Relaxed structures from a DFT study of one W atom on free-standing monolayer 1H-MoS2 with Re in place of one Mo

They can include metastable forms and reference structures, such as a clean host or a free molecule. Learned potentials proposed many of the starting structures, and made any amorphous part.

A slab (Mo26ReS54W, net moment 1 μB), relaxed in r2SCAN+rVV10:
82
Lattice="14.2758 8.2421 0 -14.2758 8.2421 0 0 0 17" pbc="T T F"
S -0.033 1.794 6.503
S 3.17 1.833 6.456
S -3.216 1.917 6.509
S -4.779 4.582 6.505
S -1.595 4.622 6.452
S 1.582 4.565 6.46
S 4.78 4.591 6.49
S -9.503 7.317 6.458
S -6.342 7.333 6.473
S -3.18 7.34 6.472
S 0.001 7.345 6.458
S 3.185 7.322 6.476
S -7.925 10.086 6.471
S -4.752 10.093 6.498
S -1.595 10.089 6.49
S 1.593 10.075 6.475
S 4.771 10.069 6.505
S -0.005 12.804 6.502
S 3.176 12.811 6.476
S 6.349 12.803 6.496
S -1.511 15.503 6.515
S 1.613 15.546 6.457
S 7.964 4.616 6.558
S 6.393 7.342 6.564
S 7.933 10.045 6.586
S -3.191 12.848 6.582
S 9.646 7.403 6.818
Mo 1.577 2.732 8.017
Mo 4.752 2.743 8.024
Mo -1.612 2.826 8.028
Mo -9.517 5.496 8.031
Mo -6.357 5.518 8.047
Mo -3.174 5.521 8.036
Mo 0.003 5.515 8.009
Mo 3.162 5.482 8.027
Mo -11.087 8.235 8.008
Mo -7.933 8.247 8.021
Mo -1.585 8.247 8.028
Mo 1.588 8.24 8.023
Mo -4.761 8.25 8.036
Mo 0.014 10.971 8.047
Mo 3.171 10.987 8.042
Mo 1.602 13.73 8.037
Re 0.069 16.422 8.009
Mo -4.803 2.802 8.117
Mo 6.336 5.49 8.092
Mo 4.74 8.236 8.064
Mo 11.435 8.427 8.072
Mo -6.357 10.979 8.057
Mo -3.168 10.979 8.08
Mo 6.328 10.998 8.087
Mo -1.556 13.684 8.117
Mo 7.884 8.265 8.194
Mo -4.763 13.683 8.188
S -0.011 1.789 9.555
S -7.947 4.609 9.611
S -1.565 4.637 9.585
S 1.569 4.561 9.569
S 4.723 4.556 9.602
S -4.775 4.662 9.626
S -12.655 7.33 9.573
S -9.515 7.331 9.578
S -6.356 7.35 9.592
S -3.17 7.343 9.59
S 0.004 7.33 9.576
S 3.141 7.306 9.592
S -1.569 10.049 9.608
S -11.114 10.066 9.571
S -7.957 10.058 9.59
S -4.769 10.055 9.613
S 1.596 10.054 9.596
S 4.728 10.073 9.62
S 0.059 12.769 9.628
S 3.181 12.822 9.593
S 6.244 7.314 9.669
S 7.887 10.12 9.69
S -6.406 12.738 9.664
S -3.153 12.766 9.683
S -3.179 2.077 9.778
S -1.41 15.438 9.811
S 9.117 7.08 10.069
W 10.97 8.173 10.548

A slab (Mo26ReS54W, net moment 1 μB), relaxed in r2SCAN+rVV10:
82
Lattice="14.2758 8.2421 0 -14.2758 8.2421 0 0 0 17" pbc="T T F"
S -3.247 12.763 5.813
S 3.236 12.771 5.827
S -3.166 1.851 5.949
S 3.174 1.89 5.919
S -7.898 4.584 5.902
S -4.732 4.596 5.946
S 4.739 4.611 5.939
S 7.896 4.585 5.898
S -6.336 7.334 5.921
S 6.338 7.345 5.925
S -12.704 7.415 5.885
S -9.52 7.356 5.89
S 9.519 7.357 5.901
S 12.694 7.417 5.868
S -7.943 10.092 5.914
S -4.767 10.059 5.912
S 4.765 10.071 5.919
S 7.948 10.095 5.924
S 0.004 12.873 5.869
S 0.012 1.818 5.986
S -1.569 4.583 5.975
S 1.576 4.603 5.966
S -3.146 7.343 5.957
S 0 7.352 5.974
S 3.148 7.358 5.957
S -1.545 10.115 5.95
S 1.544 10.12 5.956
Mo -1.687 13.786 7.31
Mo 1.681 13.781 7.342
Mo -9.506 5.498 7.429
Mo 9.5 5.499 7.424
Mo -11.105 8.288 7.43
Mo -1.578 2.739 7.525
Mo -4.753 2.761 7.501
Mo 1.606 2.763 7.514
Mo 4.759 2.77 7.488
Mo -6.338 5.507 7.481
Mo -3.16 5.509 7.518
Mo 0.003 5.515 7.533
Mo 3.165 5.522 7.513
Mo 6.341 5.512 7.479
Mo -4.76 8.25 7.487
Mo 11.105 8.239 7.477
Mo -7.936 8.255 7.462
Mo -1.574 8.287 7.517
Mo 1.572 8.291 7.519
Mo 4.76 8.26 7.491
Mo 7.935 8.259 7.473
Mo -6.351 10.998 7.462
Mo -3.179 10.994 7.453
Mo 3.175 11.002 7.462
Mo 6.353 11.003 7.471
Mo -0.006 11.132 7.509
Re -0.017 16.441 7.491
S 0.021 1.778 9.046
S -7.942 4.597 9.019
S 7.942 4.59 9.014
S -9.538 7.331 8.993
S -6.359 7.341 9.033
S 6.353 7.343 9.037
S 9.509 7.312 9.011
S -11.086 10.068 9.049
S -7.925 10.081 9.027
S -4.761 10.091 9.023
S 4.76 10.099 9.031
S 7.925 10.084 9.041
S -3.168 12.832 8.957
S 3.176 12.84 8.974
S -4.764 4.597 9.057
S -1.582 4.58 9.082
S 1.594 4.593 9.079
S 4.768 4.601 9.051
S -3.171 7.36 9.063
S -0.001 7.37 9.082
S 3.172 7.368 9.065
S 11.097 10.059 9.059
S -1.575 10.174 9.051
S 1.565 10.179 9.052
S 1.489 15.419 9.114
S -1.552 15.505 9.086
W -0.066 13.588 9.332
S -0.003 12.531 11.187

A slab (Mo26ReS54W, net moment 3 μB), relaxed in r2SCAN+rVV10:
82
Lattice="14.2758 8.2421 0 -14.2758 8.2421 0 0 0 17" pbc="T T F"
S 9.256 7.174 6.591
S -3.177 2.056 6.828
S -4.779 4.646 6.847
S 6.29 7.301 6.824
S -6.372 7.382 6.812
S -3.183 7.358 6.821
S 1.616 10.024 6.806
S 4.761 10.035 6.82
S -4.783 10.105 6.821
S -1.59 10.064 6.807
S 7.934 10.115 6.821
S -6.387 12.791 6.83
S -3.124 12.823 6.822
S 0.049 12.785 6.847
S 3.192 12.802 6.832
S 6.329 12.827 6.812
S 4.711 4.548 6.891
S -1.589 4.604 6.907
S -12.664 7.315 6.928
S -9.536 7.344 6.869
S 0.002 7.297 6.856
S 3.157 7.254 6.86
S -7.99 10.098 6.866
S -1.389 15.515 6.897
S 3.085 1.833 6.958
S 1.54 4.481 6.953
S -0.125 1.72 7.144
Mo 10.966 8.218 7.849
Mo 7.914 8.252 8.322
Mo -4.749 13.727 8.327
Mo -4.804 2.847 8.434
Mo 6.329 5.487 8.404
Mo -6.383 5.557 8.364
Mo -3.19 5.577 8.418
Mo 1.594 8.22 8.396
Mo 4.743 8.214 8.396
Mo -7.939 8.265 8.405
Mo -4.772 8.281 8.373
Mo -1.595 8.256 8.383
Mo 0.034 10.929 8.359
Mo -6.367 10.996 8.401
Mo -3.173 10.997 8.37
Mo 3.19 10.956 8.374
Mo 6.335 10.986 8.37
Mo -1.516 13.659 8.439
Mo 1.651 13.687 8.432
Mo 4.768 13.723 8.393
Mo 4.727 2.74 8.467
Mo -0.015 5.516 8.465
Mo 3.145 5.458 8.461
Mo -11.084 8.216 8.481
Mo 1.52 2.695 8.562
Mo -1.708 2.932 8.619
Re 0.156 16.278 8.637
S 9.721 7.452 9.748
S 7.959 4.606 9.929
S -4.848 4.721 9.94
S 6.374 7.338 9.928
S -6.349 7.368 9.939
W 11.907 8.705 9.892
S 1.612 10.042 9.936
S -4.759 10.098 9.938
S -1.586 10.079 9.925
S 4.767 10.054 9.936
S 7.906 10.067 9.923
S 0.077 12.667 9.945
S -3.181 12.818 9.927
S 6.35 12.815 9.932
S 4.765 4.584 10.003
S -9.463 7.296 9.981
S 3.168 7.318 9.975
S -3.198 7.405 9.953
S -0.005 7.378 9.969
S -7.927 10.08 9.984
S 3.228 12.753 9.96
S -0.165 1.706 10.131
S 1.554 4.575 10.052
S -1.61 4.783 10.072
S -11.105 10.052 10.063
S 1.768 15.444 10.097
S -3.344 2.467 10.409
S -1.086 15.124 10.376

A slab (Mo26ReS54W, net moment 3 μB), relaxed in r2SCAN+rVV10:
82
Lattice="14.2758 8.2421 0 -14.2758 8.2421 0 0 0 17" pbc="T T F"
S -1.621 15.366 5.853
W 12.699 8.079 7.762
S -0.044 1.737 7.872
S -4.761 4.562 7.894
S -1.582 4.563 7.884
S 1.593 4.55 7.896
S 4.762 4.573 7.914
S 7.923 4.587 7.926
S -9.493 7.325 7.932
S -6.333 7.338 7.898
S -3.168 7.334 7.876
S 0.002 7.329 7.877
S 3.166 7.328 7.899
S 6.325 7.322 7.933
S -11.072 10.047 7.935
S 7.908 10.046 7.937
S 11.144 9.998 7.855
S -7.924 10.075 7.916
S -4.746 10.11 7.892
S -1.582 10.116 7.876
S 1.585 10.102 7.888
S 4.759 10.071 7.915
S 3.188 12.828 7.922
S 6.348 12.817 7.912
S -3.158 12.924 7.898
S -0.005 12.918 7.893
S -12.614 7.326 7.951
S 9.442 7.321 7.955
Mo -3.165 5.492 9.433
Mo 0 5.486 9.434
Mo -4.738 8.261 9.44
Mo -1.582 8.261 9.426
Mo 1.573 8.255 9.44
Mo -3.153 11.042 9.438
Mo -0.004 11.036 9.434
Mo -1.577 13.872 9.428
Mo -1.595 2.739 9.452
Mo 1.598 2.724 9.465
Mo -9.494 5.493 9.482
Mo -6.332 5.5 9.452
Mo 3.164 5.491 9.455
Mo 6.327 5.491 9.485
Mo 9.5 5.505 9.49
Mo -11.051 8.223 9.524
Mo -7.905 8.243 9.473
Mo 4.736 8.238 9.474
Mo 7.879 8.224 9.525
Mo -9.507 10.989 9.479
Mo -6.338 10.993 9.465
Mo 3.172 10.991 9.461
Mo 6.341 10.991 9.476
Mo 9.511 10.978 9.463
Mo 1.612 13.751 9.485
Re -14.028 8.263 9.583
Mo 10.894 8.277 9.587
S 3.188 1.847 11.046
S 0.02 1.859 11.044
S -7.906 4.583 11.028
S -4.752 4.583 11
S -1.583 4.579 10.992
S 1.582 4.57 11.003
S 4.739 4.581 11.032
S -6.303 7.334 11.011
S -3.155 7.335 10.986
S -0.011 7.331 10.985
S 3.136 7.327 11.012
S 12.726 7.443 10.958
S -7.911 10.075 11.03
S -4.723 10.098 10.999
S -1.579 10.103 10.981
S 1.561 10.093 10.998
S 4.746 10.075 11.027
S 7.923 10.091 11.041
S -6.355 12.803 11.035
S 3.188 12.803 11.029
S -3.123 12.881 10.995
S -0.032 12.873 10.993
S -3.191 1.893 11.065
S -9.454 7.313 11.055
S 6.285 7.312 11.057
S 9.41 7.254 11.147
S 1.692 15.497 11.142

A slab (Mo26ReS54W, net moment 3 μB), relaxed in r2SCAN+rVV10:
82
Lattice="14.2758 8.2421 0 -14.2758 8.2421 0 0 0 17" pbc="T T F"
S -3.182 2.213 6.699
S 9.246 7.172 6.766
S -1.304 15.411 6.785
S -7.93 4.578 6.942
S -4.788 4.65 6.949
S -1.567 4.643 6.947
S 1.577 4.563 6.942
S 4.736 4.563 6.939
S -12.627 7.308 6.944
S -9.501 7.315 6.938
S 0 7.342 6.938
S 3.153 7.306 6.941
S 6.28 7.308 6.946
S -6.349 7.353 6.937
S -3.175 7.357 6.935
S -11.108 10.068 6.941
S -7.95 10.067 6.937
S -4.761 10.08 6.94
S -1.58 10.074 6.941
S 1.606 10.056 6.939
S 4.761 10.064 6.946
S -6.384 12.776 6.947
S 0.044 12.765 6.945
S 3.194 12.803 6.94
S -0.012 1.801 6.994
S 7.926 10.074 6.976
S -3.169 12.816 6.97
W 11.114 8.293 7.391
Mo 1.581 2.735 8.505
Mo 4.745 2.738 8.501
Mo -4.763 2.823 8.505
Mo -1.609 2.82 8.503
Mo -6.363 5.534 8.499
Mo -3.176 5.546 8.499
Mo 0.01 5.522 8.499
Mo 3.156 5.476 8.502
Mo 6.306 5.472 8.503
Re -14.164 8.188 8.507
Mo -11.073 8.231 8.499
Mo -7.935 8.247 8.498
Mo 1.586 8.235 8.5
Mo 4.724 8.225 8.502
Mo 7.852 8.209 8.51
Mo -4.76 8.259 8.498
Mo -1.587 8.253 8.499
Mo -6.369 10.966 8.499
Mo -3.168 10.985 8.5
Mo 0.028 10.959 8.501
Mo 3.182 10.977 8.502
Mo 6.341 10.993 8.505
Mo -4.811 13.69 8.506
Mo -1.521 13.682 8.507
Mo 1.625 13.715 8.501
Mo 4.768 13.729 8.501
Mo 11.096 8.298 9.665
S -0.02 1.802 10.019
S 7.93 10.075 10.039
S -3.169 12.816 10.035
S -7.929 4.582 10.062
S -1.566 4.647 10.051
S 1.575 4.566 10.061
S 4.735 4.561 10.064
S -4.789 4.655 10.052
S -12.622 7.31 10.056
S -9.501 7.317 10.06
S -0.001 7.341 10.06
S 3.151 7.306 10.062
S 6.274 7.307 10.062
S -6.349 7.353 10.059
S -3.175 7.357 10.062
S -11.106 10.066 10.062
S -7.949 10.065 10.061
S -4.761 10.079 10.058
S -1.581 10.073 10.06
S 1.605 10.055 10.063
S 4.759 10.064 10.06
S -6.386 12.769 10.057
S 0.048 12.763 10.061
S 3.195 12.804 10.063
S 9.225 7.147 10.247
S -1.285 15.409 10.216
S -3.178 2.241 10.301

A slab (Mo26ReS54W, net moment 3 μB), relaxed in r2SCAN+rVV10:
82
Lattice="14.2758 8.2421 0 -14.2758 8.2421 0 0 0 17" pbc="T T F"
S 12.475 7.203 6.621
S -3.19 1.868 6.826
S -0.021 2.021 6.83
S -4.792 4.579 6.814
S -1.619 4.639 6.844
S -0.023 7.348 6.829
S -3.216 7.374 6.815
S 1.57 10.046 6.814
S 4.778 10.013 6.815
S 7.923 10.027 6.828
S -1.631 10.091 6.829
S 0.023 12.788 6.827
S 3.207 12.763 6.845
S 6.351 12.791 6.829
S 1.739 15.455 6.83
S 1.573 4.598 6.917
S 7.889 4.555 6.909
S -9.508 7.306 6.917
S -6.379 7.343 6.866
S 3.17 7.289 6.866
S 6.333 7.254 6.876
S 9.484 7.309 6.853
S -4.827 10.101 6.876
S -3.204 12.801 6.853
S 4.713 4.488 6.964
S -8.033 10.081 6.964
S 3.04 1.756 7.128
W 14.203 8.2 7.88
Mo -1.663 2.844 8.436
Mo -6.354 5.479 8.391
Mo -3.225 5.548 8.364
Mo 9.511 5.492 8.427
Mo -0.032 5.565 8.423
Mo 1.567 8.243 8.39
Mo 4.762 8.213 8.407
Mo 7.92 8.216 8.413
Mo -4.782 8.26 8.408
Mo -1.617 8.268 8.38
Mo 11.11 8.275 8.354
Mo 3.192 10.918 8.364
Mo -3.201 10.993 8.413
Mo -0.019 10.971 8.378
Mo 6.351 10.951 8.38
Mo 9.491 10.983 8.378
Mo 1.631 13.623 8.437
Mo -1.555 13.727 8.354
Mo 4.803 13.674 8.423
Mo 3.149 5.509 8.473
Mo 6.317 5.462 8.477
Mo -7.931 8.215 8.473
Mo -6.387 10.983 8.477
Mo 4.676 2.7 8.566
Mo 1.448 2.922 8.62
Mo -11.023 8.036 8.619
S 12.937 7.47 9.786
S -4.774 4.575 9.934
S -1.694 4.713 9.945
S 9.558 7.345 9.947
S -3.196 7.356 9.943
S 4.773 10.038 9.943
S -1.604 10.079 9.949
S 1.575 10.063 9.934
S 7.927 10.057 9.949
S 11.063 10.084 9.944
S 3.235 12.662 9.946
S -3.137 12.848 9.947
S -0.012 12.781 9.944
Re 0.805 0.466 9.953
S 7.936 4.582 10.018
S -6.316 7.294 9.978
S 6.339 7.319 9.99
S -0.039 7.392 9.959
S 3.159 7.369 9.978
S -4.768 10.073 9.991
S 6.381 12.755 9.959
S 4.719 4.574 10.061
S 1.548 4.77 10.074
S -9.372 7.198 10.073
S -7.956 10.043 10.062
S 2.962 1.71 10.172
S -0.191 2.454 10.378
S 2.03 15.093 10.379

A slab (Mo26ReS54W, net moment 3 μB), relaxed in r2SCAN+rVV10:
82
Lattice="14.2758 8.2421 0 -14.2758 8.2421 0 0 0 17" pbc="T T F"
S -12.35 7.131 6.699
S -0.01 2.155 6.77
S 12.399 7.17 6.765
S -3.202 1.848 6.986
S 3.18 1.838 7
S -7.91 4.567 6.976
S -4.763 4.591 6.978
S -1.615 4.644 6.981
S 1.602 4.643 6.979
S 4.753 4.582 6.984
S 7.908 4.57 6.981
S -9.443 7.315 6.984
S -6.326 7.323 6.981
S -0.004 7.35 6.982
S 3.169 7.343 6.984
S 6.322 7.317 6.981
S 9.445 7.319 6.981
S -3.175 7.35 6.982
S -7.928 10.075 6.981
S -4.775 10.067 6.984
S -1.591 10.077 6.984
S 1.586 10.07 6.981
S 4.77 10.059 6.981
S 7.918 10.071 6.978
S -3.221 12.774 6.979
S -0.002 12.812 7.001
S 3.219 12.762 6.984
W 0.043 16.455 7.353
Mo -4.776 2.757 8.532
Mo -1.621 2.812 8.522
Mo 1.595 2.821 8.529
Mo -9.48 5.473 8.537
Mo -6.339 5.493 8.54
Mo -3.186 5.528 8.54
Mo -0.004 5.53 8.539
Mo 3.175 5.522 8.542
Mo 6.331 5.491 8.543
Mo 9.483 5.48 8.539
Mo -11.045 8.21 8.525
Mo -7.897 8.241 8.54
Mo -4.759 8.245 8.544
Mo 4.755 8.24 8.544
Mo 7.894 8.237 8.539
Mo 11.03 8.239 8.521
Mo -1.589 8.255 8.544
Mo 1.583 8.252 8.544
Mo -9.512 10.991 8.539
Mo -6.355 10.987 8.543
Mo -3.195 10.973 8.542
Mo 0.001 10.985 8.54
Mo 3.19 10.961 8.541
Mo 6.349 10.985 8.54
Mo -1.648 13.693 8.529
Mo 1.644 13.703 8.526
Re 0.055 16.447 9.632
S -3.192 1.842 10.061
S -7.913 4.568 10.103
S -4.761 4.583 10.097
S -1.613 4.625 10.09
S 1.598 4.628 10.096
S 4.751 4.578 10.1
S 7.912 4.573 10.103
S -9.457 7.319 10.086
S -6.33 7.321 10.103
S -3.174 7.345 10.105
S -0.005 7.345 10.104
S 3.168 7.341 10.105
S 6.327 7.318 10.104
S 9.463 7.326 10.088
S -11.103 10.071 10.065
S -7.932 10.073 10.102
S -4.774 10.069 10.104
S -1.589 10.08 10.1
S 1.585 10.075 10.102
S 4.77 10.063 10.103
S 7.925 10.073 10.097
S -3.21 12.786 10.096
S 0.002 12.823 10.065
S 3.21 12.773 10.087
S -0.017 2.113 10.239
S 12.431 7.198 10.242
S -12.375 7.146 10.301

A slab (Mo26ReS54W, net moment 3 μB), relaxed in r2SCAN+rVV10:
82
Lattice="14.2758 8.2421 0 -14.2758 8.2421 0 0 0 17" pbc="T T F"
S 12.552 7.982 6.623
S 0.464 12.356 6.59
S 3.151 1.841 6.938
S -0.018 2.052 6.903
S -9.538 7.302 6.949
S 3.335 12.699 6.929
S 1.392 15.489 6.87
S 1.586 4.642 7.019
S 4.764 4.58 7.017
S -1.619 4.662 7.039
S -6.356 7.329 7.026
S 4.812 10.013 7.047
S -7.924 10.078 6.998
S 6.385 12.792 7.032
S -3.27 1.977 7.054
S -4.775 4.618 7.064
S -3.187 7.345 7.064
S -0.004 7.335 7.068
S 3.205 7.303 7.061
S 6.364 7.315 7.063
S 9.508 7.321 7.073
S 1.664 9.926 7.06
S -4.735 10.095 7.074
S -1.606 10.056 7.077
S 7.934 10.073 7.075
S -6.308 12.833 7.073
W -0.785 14.203 7.107
S -2.965 12.936 7.251
Re -0.103 0.239 8.364
Mo -11.184 8.212 8.439
Mo 1.684 13.54 8.381
Mo 1.571 2.777 8.518
Mo -7.978 8.238 8.54
Mo -9.541 10.966 8.534
Mo 4.768 13.715 8.536
Mo -4.795 2.808 8.641
Mo -1.599 2.829 8.567
Mo -6.361 5.514 8.605
Mo -3.194 5.528 8.626
Mo -0.009 5.511 8.607
Mo 3.187 5.477 8.596
Mo 6.337 5.473 8.6
Mo -4.792 8.244 8.605
Mo -1.596 8.237 8.63
Mo 1.619 8.178 8.637
Mo 4.784 8.212 8.627
Mo 7.935 8.24 8.63
Mo 11.069 8.344 8.56
Mo 0.063 10.901 8.565
Mo 3.233 10.934 8.582
Mo -6.36 10.981 8.597
Mo 6.351 10.976 8.618
Mo 9.513 5.509 8.673
Mo -3.173 10.972 8.679
Mo -1.676 13.631 9.149
S 1.425 15.516 9.856
S -9.627 7.336 10.048
S -11.148 9.998 10.043
S 0.001 1.861 10.071
S 4.748 4.517 10.135
S -7.957 4.596 10.144
S 1.59 4.554 10.131
S -6.416 7.35 10.14
S 12.739 7.524 10.103
S -7.983 10.049 10.11
S 3.191 12.808 10.094
S -3.181 1.893 10.152
S -4.788 4.631 10.194
S -1.595 4.607 10.168
S 7.883 4.559 10.171
S -3.206 7.349 10.181
S -0.005 7.31 10.187
S 3.206 7.276 10.188
S 6.358 7.291 10.179
S 9.542 7.369 10.178
S -4.809 10.04 10.177
S 1.632 10.023 10.153
S 4.779 10.049 10.179
S -1.55 10.057 10.179
S 7.919 10.077 10.193
S 0.191 12.705 10.171
S -3.435 12.674 10.41

A slab (Mo26ReS54W, net moment 3 μB), relaxed in r2SCAN+rVV10:
82
Lattice="14.2758 8.2421 0 -14.2758 8.2421 0 0 0 17" pbc="T T F"
S 0.326 12.62 6.698
S 12.693 7.659 6.78
S -3.43 12.67 6.77
S 3.166 1.83 6.938
S -3.199 1.902 6.942
S 0.016 1.898 6.94
S -7.917 4.574 6.935
S -4.764 4.608 6.935
S -1.59 4.609 6.936
S 1.586 4.6 6.935
S 4.745 4.567 6.933
S 7.877 4.571 6.944
S -9.536 7.328 6.939
S -6.371 7.323 6.937
S -3.179 7.335 6.943
S 0.001 7.328 6.938
S 3.195 7.311 6.934
S 6.351 7.323 6.937
S -4.803 10.031 6.942
S 1.634 10.014 6.947
S -7.954 10.064 6.936
S 4.785 10.058 6.932
S 7.935 10.081 6.937
S 3.238 12.806 6.945
S 9.515 7.335 6.967
S -1.586 10.069 6.973
S 1.55 15.572 6.993
W -1.526 13.731 7.392
Re 0.006 0.128 8.504
Mo 4.745 2.742 8.497
Mo -4.771 2.791 8.497
Mo -1.585 2.795 8.498
Mo 1.593 2.781 8.495
Mo -9.489 5.491 8.496
Mo -6.351 5.501 8.496
Mo -3.177 5.512 8.499
Mo -0.001 5.508 8.497
Mo 3.176 5.49 8.495
Mo 6.315 5.486 8.495
Mo 9.452 5.477 8.503
Mo -11.118 8.245 8.502
Mo -7.955 8.24 8.498
Mo -4.789 8.223 8.499
Mo -1.584 8.238 8.502
Mo 1.613 8.207 8.496
Mo 4.774 8.234 8.495
Mo 7.93 8.251 8.497
Mo 11.087 8.329 8.504
Mo -3.235 10.939 8.507
Mo 0.063 10.946 8.504
Mo -6.38 10.971 8.499
Mo 3.217 10.962 8.497
Mo 6.355 10.985 8.496
Mo 1.638 13.678 8.502
Mo -1.529 13.716 9.667
S 9.515 7.335 10.032
S 1.639 10.008 10.049
S -1.584 10.071 10.038
S 3.244 12.805 10.05
S 1.547 15.566 10.015
S 3.165 1.834 10.058
S -3.2 1.906 10.057
S 0.021 1.902 10.053
S -7.917 4.573 10.056
S -4.766 4.608 10.06
S -1.589 4.609 10.06
S 1.588 4.6 10.056
S 4.744 4.569 10.057
S 7.869 4.572 10.054
S -9.534 7.325 10.058
S -6.372 7.321 10.058
S -3.18 7.333 10.057
S 0.005 7.327 10.059
S 3.196 7.31 10.056
S 6.349 7.323 10.054
S -4.807 10.025 10.059
S -7.956 10.064 10.06
S 4.786 10.057 10.059
S 7.933 10.081 10.057
S 12.7 7.678 10.218
S -3.462 12.664 10.24
S 0.354 12.607 10.302

A slab (Mo26ReS54W, net moment 1 μB), relaxed in r2SCAN+rVV10:
82
Lattice="14.2758 8.2421 0 -14.2758 8.2421 0 0 0 17" pbc="T T F"
S -0.011 2.202 6.723
S 1.901 15.374 6.721
S 12.424 7.174 6.792
S 3.173 1.833 7.007
S -4.768 4.587 6.98
S -1.621 4.648 6.984
S 1.604 4.648 6.984
S 4.754 4.578 6.989
S 7.908 4.567 6.99
S -9.45 7.309 6.984
S -6.333 7.32 6.986
S -3.182 7.349 6.984
S 3.173 7.341 6.987
S 6.326 7.313 6.989
S 9.45 7.312 6.984
S -0.006 7.351 6.98
S -7.935 10.072 6.989
S -4.781 10.065 6.988
S -1.598 10.07 6.984
S 1.588 10.063 6.98
S 4.773 10.055 6.984
S 7.921 10.066 6.984
S 11.077 10.083 6.992
S -3.22 12.771 6.984
S -0.006 12.794 6.992
S 3.214 12.757 6.984
S 6.362 12.804 6.98
W 0.043 0.025 7.352
Mo 4.756 2.747 8.546
Mo -4.773 2.755 8.536
Mo -1.609 2.81 8.521
Mo 1.579 2.821 8.531
Mo -6.342 5.489 8.544
Mo -3.194 5.528 8.541
Mo -0.006 5.535 8.539
Mo 3.178 5.521 8.546
Mo 9.486 5.478 8.546
Mo -11.044 8.2 8.53
Mo -7.906 8.235 8.546
Mo -4.764 8.244 8.549
Mo 1.582 8.248 8.544
Mo 4.757 8.238 8.549
Mo 7.899 8.232 8.546
Mo 11.028 8.231 8.529
Mo -1.593 8.251 8.544
Mo -3.198 10.969 8.546
Mo -0.001 10.975 8.536
Mo 3.19 10.955 8.541
Mo 6.349 10.981 8.544
Mo -1.634 13.678 8.529
Mo 1.628 13.687 8.52
Mo 4.79 13.712 8.539
Mo 6.332 5.487 8.551
Mo -6.359 10.983 8.551
Re 0.056 0.034 9.631
S -3.185 1.841 10.064
S 3.161 1.826 10.068
S -4.764 4.581 10.101
S -1.618 4.63 10.086
S 1.598 4.634 10.095
S 4.749 4.575 10.107
S 7.913 4.569 10.11
S -9.465 7.31 10.094
S -6.335 7.317 10.107
S -3.179 7.343 10.107
S -0.006 7.346 10.105
S 3.169 7.34 10.107
S 6.328 7.316 10.11
S 9.468 7.32 10.099
S -7.939 10.068 10.107
S -4.777 10.066 10.11
S -1.591 10.074 10.101
S 1.585 10.069 10.101
S 4.77 10.061 10.107
S 7.928 10.071 10.101
S -3.203 12.783 10.099
S 0.002 12.807 10.064
S 3.2 12.769 10.086
S 6.357 12.807 10.105
S 12.466 7.197 10.227
S -0.022 2.168 10.279
S 1.865 15.382 10.278

A slab (Mo26ReS54W, net moment 3 μB), relaxed in r2SCAN+rVV10:
82
Lattice="14.2758 8.2421 0 -14.2758 8.2421 0 0 0 17" pbc="T T F"
S -0.004 1.962 5.859
S 1.611 4.643 5.946
S -4.796 10.03 5.943
S -3.285 12.766 5.853
S 0.049 12.776 5.936
S -4.75 4.55 6.002
S -1.589 4.603 5.971
S 4.774 4.597 5.97
S 7.914 4.581 5.965
S -12.651 7.332 5.958
S -9.523 7.329 5.999
S -6.358 7.296 5.989
S -3.174 7.316 5.973
S 0.021 7.348 5.972
S 6.389 7.347 6.001
S 9.598 7.34 6.005
S 3.205 7.36 5.989
S 11.137 10.021 6.008
S -11.077 10.082 5.955
S -7.935 10.058 5.969
S -1.571 10.061 5.959
S 1.598 10.08 6
S 4.78 10.086 6.015
S 7.965 10.067 6.019
S 3.179 12.825 6.008
S 6.348 12.811 6.015
S -1.462 15.544 6.045
Re 0.147 0.209 7.42
Mo -1.657 13.538 7.413
Mo -1.556 2.765 7.516
Mo 1.601 2.805 7.477
Mo 4.769 2.758 7.522
Mo -3.167 5.496 7.539
Mo 0.015 5.518 7.518
Mo 3.192 5.519 7.527
Mo 6.355 5.5 7.535
Mo -7.934 8.238 7.546
Mo -4.769 8.226 7.526
Mo -1.582 8.24 7.523
Mo -11.113 8.266 7.537
Mo 1.602 8.252 7.548
Mo -6.352 10.977 7.515
Mo -3.21 10.955 7.475
Mo -0.008 10.992 7.537
Mo -4.755 13.718 7.51
Mo 1.581 13.734 7.549
Mo -4.716 2.722 7.566
Mo -9.52 5.501 7.567
Mo -6.336 5.479 7.561
Mo 7.991 8.234 7.562
Mo 11.229 8.184 7.573
Mo 4.79 8.253 7.56
Mo 3.179 10.999 7.567
Mo 6.368 10.985 7.575
S -3.211 12.76 9.046
S -3.087 1.781 9.108
S 0.043 1.901 9.051
S 3.171 1.875 9.066
S -7.923 4.581 9.123
S -4.73 4.565 9.112
S -1.568 4.592 9.078
S 1.602 4.603 9.069
S 4.768 4.587 9.085
S -9.533 7.349 9.105
S -6.341 7.322 9.101
S -3.17 7.33 9.085
S 0.003 7.334 9.088
S 3.193 7.333 9.102
S 6.387 7.321 9.108
S 9.618 7.289 9.102
S -7.929 10.081 9.086
S -4.768 10.06 9.067
S -1.617 10.07 9.063
S 1.575 10.081 9.106
S 4.773 10.076 9.124
S 7.974 10.058 9.125
S -6.338 12.812 9.074
S 3.166 12.833 9.117
S -0.04 12.895 9.144
S 1.487 15.579 9.129
W -0.923 15.202 9.237
S 12.51 7.402 11.147
